Relaxed surfaces of W3N2 (R-3m)

Miller indices refer to the conventional cell with roughly a = 2.9 Å, c = 24.1 Å. A slab's termination, or an adsorbate's site, needn't be the most stable one. Unless it was free, the lattice is the bulk crystal's, which may come from another functional.

A (0001) slab (8 N and 12 W atoms), relaxed in r2SCAN with the first 10 atoms held:
20
Lattice="2.8392 0 0 0 4.9177 0 0 0 30.9031" pbc="T T F"
W 0 1.639 11.729
W 1.42 4.098 11.729
W 1.42 0.82 14.06
W 0 3.278 14.06
N 0 1.639 15.452
N 1.42 4.098 15.452
W 1.42 0.82 16.935
W 0 3.278 16.935
N 0 0 18.419
N 1.42 2.459 18.419
N 0 4.905 7.805
W 1.42 3.882 8.759
W 0 1.596 8.906
N 0 3.293 10.35
N 1.42 0.816 10.362
W 1.42 0.821 19.842
W 0 3.265 19.791
W 1.42 2.644 22.097
W 0 0.135 22.268
N 1.42 1.129 23.266

A (0001) slab (4 N and 6 W atoms), relaxed in r2SCAN with the first 4 atoms held:
10
Lattice="2.8392 0 0 -1.4196 2.4588 0 0 0 29.4192" pbc="T T F"
W 0 1.639 12.576
N 0 0 13.968
W 0 1.639 15.452
N 1.42 0.82 16.935
W 0 0 7.434
N 0 1.639 8.833
W 0 0 10.272
W 0 1.639 18.326
W 1.42 0.82 20.716
N 0 1.639 21.782

A (01-12) slab (24 N and 36 W atoms), relaxed in r2SCAN:
60
Lattice="2.8392 0 0 0 16.4922 0 0 0 29.1985" pbc="T T F"
N 1.42 1.434 7.177
W 0 16.487 7.551
W 0 2.687 8.106
W 0 10.989 8.124
N 1.42 9.545 8.56
N 0 14.79 8.705
N 0 6.528 8.784
W 1.42 13.206 9.13
W 1.42 5.013 9.151
W 1.42 7.777 9.735
W 1.42 15.998 9.837
W 1.42 2.337 10.41
W 1.42 10.598 10.383
N 0 0.811 10.933
N 0 9.083 10.886
N 1.42 5.98 11.087
N 1.42 14.255 11.102
W 0 4.472 11.581
W 0 12.725 11.578
W 0 7.296 12.09
W 0 15.523 12.257
W 0 1.841 12.818
W 0 10.098 12.794
N 1.42 0.325 13.316
N 1.42 8.551 13.28
N 0 5.518 13.476
N 0 13.725 13.501
W 1.42 3.981 13.981
W 1.42 12.221 14.014
W 1.42 6.787 14.606
W 1.42 15.019 14.593
W 1.42 1.332 15.218
W 1.42 9.585 15.184
N 0 8.08 15.698
N 0 16.287 15.722
N 1.42 4.988 15.883
N 1.42 13.255 15.918
W 0 3.473 16.38
W 0 11.707 16.405
W 0 6.283 16.941
W 0 14.51 17.109
W 0 0.842 17.617
W 0 9.08 17.621
N 1.42 7.551 18.096
N 1.42 15.825 18.111
N 0 4.503 18.266
N 0 12.723 18.313
W 1.42 2.976 18.788
W 1.42 11.208 18.816
W 1.42 5.807 19.362
W 1.42 14.029 19.463
W 1.42 0.301 20.047
W 1.42 8.599 20.068
N 0 15.277 20.414
N 0 7.016 20.493
N 1.42 12.26 20.639
W 0 2.627 21.093
W 0 10.817 21.075
W 0 5.319 21.648
N 1.42 3.879 22.022

A (10-11) slab (12 N and 18 W atoms), relaxed in r2SCAN:
30
Lattice="2.8392 0 0 -1.4196 8.123 0 0 0 28.3028" pbc="T T F"
N 1.42 1.293 7.327
N 0 6.599 7.496
W 0 2.745 7.934
W 1.42 8.067 8.022
W 1.42 5.253 8.274
N 1.42 6.853 9.815
W 1.42 3.13 10.239
W 1.42 0.283 10.482
W 0 5.517 10.733
N 0 1.837 11.178
N 0 7.083 12.23
W 0 3.373 12.691
W 0 0.512 12.912
W 1.42 5.771 13.176
N 1.42 2.055 13.604
N 1.42 7.308 14.699
W 1.42 3.592 15.126
W 1.42 0.728 15.391
W 0 5.99 15.612
N 0 2.28 16.073
N 0 7.526 17.125
W 0 3.846 17.57
W 0 0.957 17.821
W 1.42 6.234 18.063
N 1.42 2.51 18.488
W 1.42 4.111 20.029
W 1.42 1.296 20.281
W 0 6.618 20.368
N 0 2.764 20.806
N 1.42 8.07 20.975

A (10-17) slab (12 N and 18 W atoms), relaxed in r2SCAN:
30
Lattice="2.8392 0 0 -1.4196 9.911 0 0 0 25.4456" pbc="T T F"
N 0 2.936 7.536
W 1.419 7.408 7.514
W 1.42 1.46 7.886
N 1.419 9.586 7.9
W 0.001 5.07 8.014
W 0 8.953 9.365
N 1.42 4.41 9.551
W 0 2.746 9.665
N 1.42 1.09 9.95
W 1.42 6.508 9.986
W 0 0.457 11.406
N 0 5.886 11.501
W 1.418 4.249 11.764
N 0.001 2.552 11.938
W 0 7.959 12.011
W 1.42 1.899 13.435
N 1.419 7.306 13.507
W 0.001 5.61 13.681
N 1.42 3.973 13.944
W 1.419 9.402 14.039
W 0 3.351 15.459
N 0 8.769 15.495
W 1.419 7.112 15.78
N 0 5.448 15.895
W 1.42 0.905 16.08
W 1.419 4.788 17.432
N 0 0.272 17.545
W 0 8.398 17.56
W 0.001 2.45 17.931
N 1.419 6.923 17.909
